Relaxed crystal structures

HgCd3Te4 (P-43m), relaxed in r2SCAN+rVV10:
{"group": "P-43m", "cell": {"a": 6.519}, "sites": [["Hg", "1a", 0, 0, 0], ["Cd", "3c", 0, 0.5, 0.5], ["Te", "4e", 0.2506, 0.2506, 0.2506]]}

Hg7Cd24RhTe32 (P-43m), relaxed in r2SCAN+rVV10:
{"group": "P-43m", "cell": {"a": 13.007}, "sites": [["Hg", "1a", 0, 0, 0], ["Hg", "3c", 0, 0.5, 0.5], ["Hg", "3d", 0.5, 0, 0], ["Cd", "12i", 0.2502, 0.2502, 0.0001], ["Cd", "12i", 0.2527, 0.2527, 0.499], ["Rh", "1b", 0.5, 0.5, 0.5], ["Te", "4e", 0.3826, 0.3826, 0.3826], ["Te", "4e", 0.8746, 0.8746, 0.8746], ["Te", "12i", 0.1265, 0.1265, 0.3753], ["Te", "12i", 0.3748, 0.3748, 0.8742]]}

Hg7Cd24PtTe32 (Cmm2), relaxed in r2SCAN+rVV10:
{"group": "Cmm2", "cell": {"a": 18.369, "b": 18.513, "c": 12.93}, "sites": [["Hg", "2a", 0, 0, 0], ["Hg", "2a", 0, 0, 0.4995], ["Hg", "2b", 0, 0.5, 0.0003], ["Hg", "4c", 0.25, 0.25, 0.0041], ["Hg", "4c", 0.25, 0.25, 0.5002], ["Cd", "4d", 0.2529, 0, 0.9985], ["Cd", "4d", 0.2542, 0, 0.5002], ["Cd", "4e", 0, 0.2449, 0.4973], ["Cd", "4e", 0, 0.2501, 0.001], ["Cd", "8f", 0.1221, 0.3745, 0.7459], ["Cd", "8f", 0.1223, 0.3781, 0.2574], ["Cd", "8f", 0.1264, 0.1239, 0.2487], ["Cd", "8f", 0.1258, 0.1252, 0.7517], ["Pt", "2b", 0, 0.5, 0.5203], ["Te", "4d", 0.1264, 0, 0.8757], ["Te", "4d", 0.1275, 0, 0.3755], ["Te", "4d", 0.3766, 0, 0.8698], ["Te", "4d", 0.3876, 0, 0.3894], ["Te", "4e", 0, 0.1238, 0.6272], ["Te", "4e", 0, 0.125, 0.1253], ["Te", "4e", 0, 0.3738, 0.6125], ["Te", "4e", 0, 0.3752, 0.1258], ["Te", "8f", 0.1252, 0.249, 0.3727], ["Te", "8f", 0.1249, 0.2508, 0.8747], ["Te", "8f", 0.2466, 0.3768, 0.1272], ["Te", "8f", 0.2496, 0.3751, 0.6249]]}

Hg7Cd24PtTe32 (P-42m), no spin, relaxed in r2SCAN+rVV10:
{"group": "P-42m", "cell": {"a": 13.129, "c": 12.725}, "sites": [["Hg", "1a", 0, 0, 0], ["Hg", "1c", 0, 0, 0.5], ["Hg", "1d", 0.5, 0.5, 0], ["Hg", "2e", 0.5, 0, 0], ["Hg", "2f", 0.5, 0, 0.5], ["Pt", "1b", 0.5, 0.5, 0.5], ["Cd", "4n", 0.2547, 0.2547, -0.0052], ["Cd", "8o", 0.2514, 0.003, 0.2443], ["Cd", "4n", 0.2422, 0.2422, 0.507], ["Cd", "8o", 0.2563, 0.4956, 0.2629], ["Te", "4n", 0.3757, 0.3757, 0.4019], ["Te", "4n", 0.8736, 0.8736, 0.8764], ["Te", "4n", 0.1239, 0.1239, 0.3715], ["Te", "8o", 0.1317, 0.3777, 0.1254], ["Te", "4n", 0.3785, 0.3785, 0.8661], ["Te", "8o", 0.3743, 0.878, 0.3715]]}

Hg7Cd24TcTe32 (P-43m), relaxed in r2SCAN+rVV10:
{"group": "P-43m", "cell": {"a": 13.032}, "sites": [["Hg", "1a", 0, 0, 0], ["Hg", "3c", 0, 0.5, 0.5], ["Hg", "3d", 0.5, 0, 0], ["Cd", "12i", 0.2502, 0.2502, 0.0002], ["Cd", "12i", 0.2503, 0.2503, 0.5006], ["Tc", "1b", 0.5, 0.5, 0.5], ["Te", "4e", 0.1254, 0.1254, 0.1254], ["Te", "4e", 0.623, 0.623, 0.623], ["Te", "12i", 0.1254, 0.1254, 0.6254], ["Te", "12i", 0.3748, 0.3748, 0.1256]]}

Hg8Cd23ReTe32 (P-42m), relaxed in r2SCAN+rVV10:
{"group": "P-42m", "cell": {"a": 13.029, "c": 13.02}, "sites": [["Hg", "4n", 0.2504, 0.2504, 0.0018], ["Hg", "4n", 0.2502, 0.2502, 0.5], ["Cd", "1a", 0, 0, 0], ["Cd", "1b", 0.5, 0.5, 0.5], ["Cd", "1c", 0, 0, 0.5], ["Cd", "2e", 0.5, 0, 0], ["Cd", "2f", 0.5, 0, 0.5], ["Cd", "8o", 0.0005, 0.2505, 0.7499], ["Cd", "8o", 0.2509, 0.4998, 0.2488], ["Re", "1d", 0.5, 0.5, 0], ["Te", "4n", 0.1246, 0.1246, 0.1261], ["Te", "4n", 0.1249, 0.1249, 0.6251], ["Te", "4n", 0.3756, 0.3756, 0.6257], ["Te", "4n", 0.3798, 0.3798, 0.1207], ["Te", "8o", 0.1252, 0.3754, 0.8752], ["Te", "8o", 0.1252, 0.3756, 0.3741]]}

Hg8Cd23OsTe32 (P222), relaxed in r2SCAN+rVV10:
{"group": "P222", "cell": {"a": 12.879, "b": 13.056, "c": 13.072}, "sites": [["Hg", "4u", 0.2464, 0.0022, 0.7492], ["Hg", "4u", 0.2598, 0.4944, 0.7444], ["Cd", "1a", 0, 0, 0], ["Cd", "1b", 0.5, 0, 0], ["Cd", "1c", 0, 0.5, 0], ["Cd", "1d", 0, 0, 0.5], ["Cd", "1e", 0.5, 0.5, 0], ["Cd", "1f", 0.5, 0, 0.5], ["Cd", "1g", 0, 0.5, 0.5], ["Cd", "4u", 0.0025, 0.2529, 0.2522], ["Cd", "4u", 0.2472, 0.2508, 0.9991], ["Cd", "4u", 0.2564, 0.2542, 0.5003], ["Cd", "4u", 0.4963, 0.2474, 0.2465], ["Os", "1h", 0.5, 0.5, 0.5], ["Te", "4u", 0.1236, 0.1257, 0.1255], ["Te", "4u", 0.1253, 0.1297, 0.6225], ["Te", "4u", 0.1255, 0.3764, 0.8718], ["Te", "4u", 0.1291, 0.3777, 0.3763], ["Te", "4u", 0.3742, 0.1234, 0.3746], ["Te", "4u", 0.3739, 0.1253, 0.8756], ["Te", "4u", 0.3738, 0.3751, 0.1234], ["Te", "4u", 0.3942, 0.3791, 0.6175]]}

Hg7Cd24RuTe32 (P-43m), relaxed in r2SCAN+rVV10:
{"group": "P-43m", "cell": {"a": 13.018}, "sites": [["Hg", "1a", 0, 0, 0], ["Hg", "3c", 0, 0.5, 0.5], ["Hg", "3d", 0.5, 0, 0], ["Cd", "12i", 0.2502, 0.2502, 0.0001], ["Cd", "12i", 0.2516, 0.2516, 0.501], ["Ru", "1b", 0.5, 0.5, 0.5], ["Te", "4e", 0.1254, 0.1254, 0.1254], ["Te", "4e", 0.6194, 0.6194, 0.6194], ["Te", "12i", 0.126, 0.126, 0.625], ["Te", "12i", 0.3749, 0.3749, 0.1258]]}

Hg7Cd24AuTe32 (P-43m), relaxed in r2SCAN+rVV10:
{"group": "P-43m", "cell": {"a": 13.015}, "sites": [["Hg", "1a", 0, 0, 0], ["Hg", "3c", 0, 0.5, 0.5], ["Hg", "3d", 0.5, 0, 0], ["Cd", "12i", 0.2504, 0.2504, 0.0001], ["Cd", "12i", 0.2521, 0.2521, 0.502], ["Au", "1b", 0.5, 0.5, 0.5], ["Te", "4e", 0.1254, 0.1254, 0.1254], ["Te", "4e", 0.621, 0.621, 0.621], ["Te", "12i", 0.1257, 0.1257, 0.6251], ["Te", "12i", 0.3749, 0.3749, 0.126]]}

Hg7Cd24PdTe32 (Cmm2), relaxed in r2SCAN+rVV10:
{"group": "Cmm2", "cell": {"a": 18.368, "b": 18.514, "c": 12.939}, "sites": [["Hg", "2a", 0, 0, 0], ["Hg", "2a", 0, 0, 0.4992], ["Hg", "2b", 0, 0.5, 0.4995], ["Hg", "4c", 0.25, 0.25, 0.4959], ["Hg", "4c", 0.25, 0.25, 0.9995], ["Cd", "4d", 0.2528, 0, 0.5002], ["Cd", "4d", 0.2539, 0, 0.9988], ["Cd", "4e", 0, 0.2455, 0.9999], ["Cd", "4e", 0, 0.25, 0.498], ["Cd", "8f", 0.122, 0.3743, 0.7531], ["Cd", "8f", 0.1226, 0.3777, 0.2427], ["Cd", "8f", 0.1262, 0.1241, 0.2501], ["Cd", "8f", 0.1259, 0.125, 0.7476], ["Pd", "2b", 0, 0.5, 0.9833], ["Te", "4d", 0.1264, 0, 0.6234], ["Te", "4d", 0.1275, 0, 0.1238], ["Te", "4d", 0.3762, 0, 0.6292], ["Te", "4d", 0.386, 0, 0.1122], ["Te", "4e", 0, 0.1235, 0.872], ["Te", "4e", 0, 0.125, 0.3737], ["Te", "4e", 0, 0.374, 0.8855], ["Te", "4e", 0, 0.3752, 0.3738], ["Te", "8f", 0.1248, 0.2491, 0.126], ["Te", "8f", 0.1248, 0.2506, 0.6245], ["Te", "8f", 0.247, 0.3765, 0.3722], ["Te", "8f", 0.2495, 0.3751, 0.8743]]}

AgHg8Cd23Te32 (P-42m), relaxed in r2SCAN+rVV10:
{"group": "P-42m", "cell": {"a": 13.016, "c": 13.029}, "sites": [["Ag", "1a", 0, 0, 0], ["Hg", "4n", 0.2467, 0.2467, 0.0045], ["Hg", "4n", 0.2494, 0.2494, 0.4998], ["Cd", "1b", 0.5, 0.5, 0.5], ["Cd", "1c", 0, 0, 0.5], ["Cd", "1d", 0.5, 0.5, 0], ["Cd", "2e", 0.5, 0, 0], ["Cd", "2f", 0.5, 0, 0.5], ["Cd", "8o", 0.0016, 0.2492, 0.2486], ["Cd", "8o", 0.2498, 0.4994, 0.7508], ["Te", "4n", 0.1212, 0.1212, 0.1241], ["Te", "4n", 0.1247, 0.1247, 0.6258], ["Te", "4n", 0.3752, 0.3752, 0.1251], ["Te", "4n", 0.3751, 0.3751, 0.6251], ["Te", "8o", 0.125, 0.3742, 0.8755], ["Te", "8o", 0.1248, 0.3756, 0.3745]]}

Hg7Cd24RuTe32 (P-42m), relaxed in r2SCAN+rVV10:
{"group": "P-42m", "cell": {"a": 13.07, "c": 12.87}, "sites": [["Hg", "1a", 0, 0, 0], ["Hg", "1c", 0, 0, 0.5], ["Hg", "1d", 0.5, 0.5, 0], ["Hg", "2e", 0.5, 0, 0], ["Hg", "2f", 0.5, 0, 0.5], ["Ru", "1b", 0.5, 0.5, 0.5], ["Cd", "4n", 0.2525, 0.2525, 0.9976], ["Cd", "8o", 0.2508, 0.0014, 0.2472], ["Cd", "4n", 0.2472, 0.2472, 0.5026], ["Cd", "8o", 0.2542, 0.4974, 0.2576], ["Te", "4n", 0.3795, 0.3795, 0.3923], ["Te", "4n", 0.8741, 0.8741, 0.8757], ["Te", "4n", 0.125, 0.125, 0.3732], ["Te", "8o", 0.1291, 0.3765, 0.126], ["Te", "4n", 0.3766, 0.3766, 0.8702], ["Te", "8o", 0.3744, 0.8762, 0.3734]]}

HgCd3Te4 (P-43m), relaxed in r2SCANh:
{"group": "P-43m", "cell": {"a": 6.547}, "sites": [["Hg", "1a", 0, 0, 0], ["Cd", "3c", 0, 0.5, 0.5], ["Te", "4e", 0.2503, 0.2503, 0.2503]]}
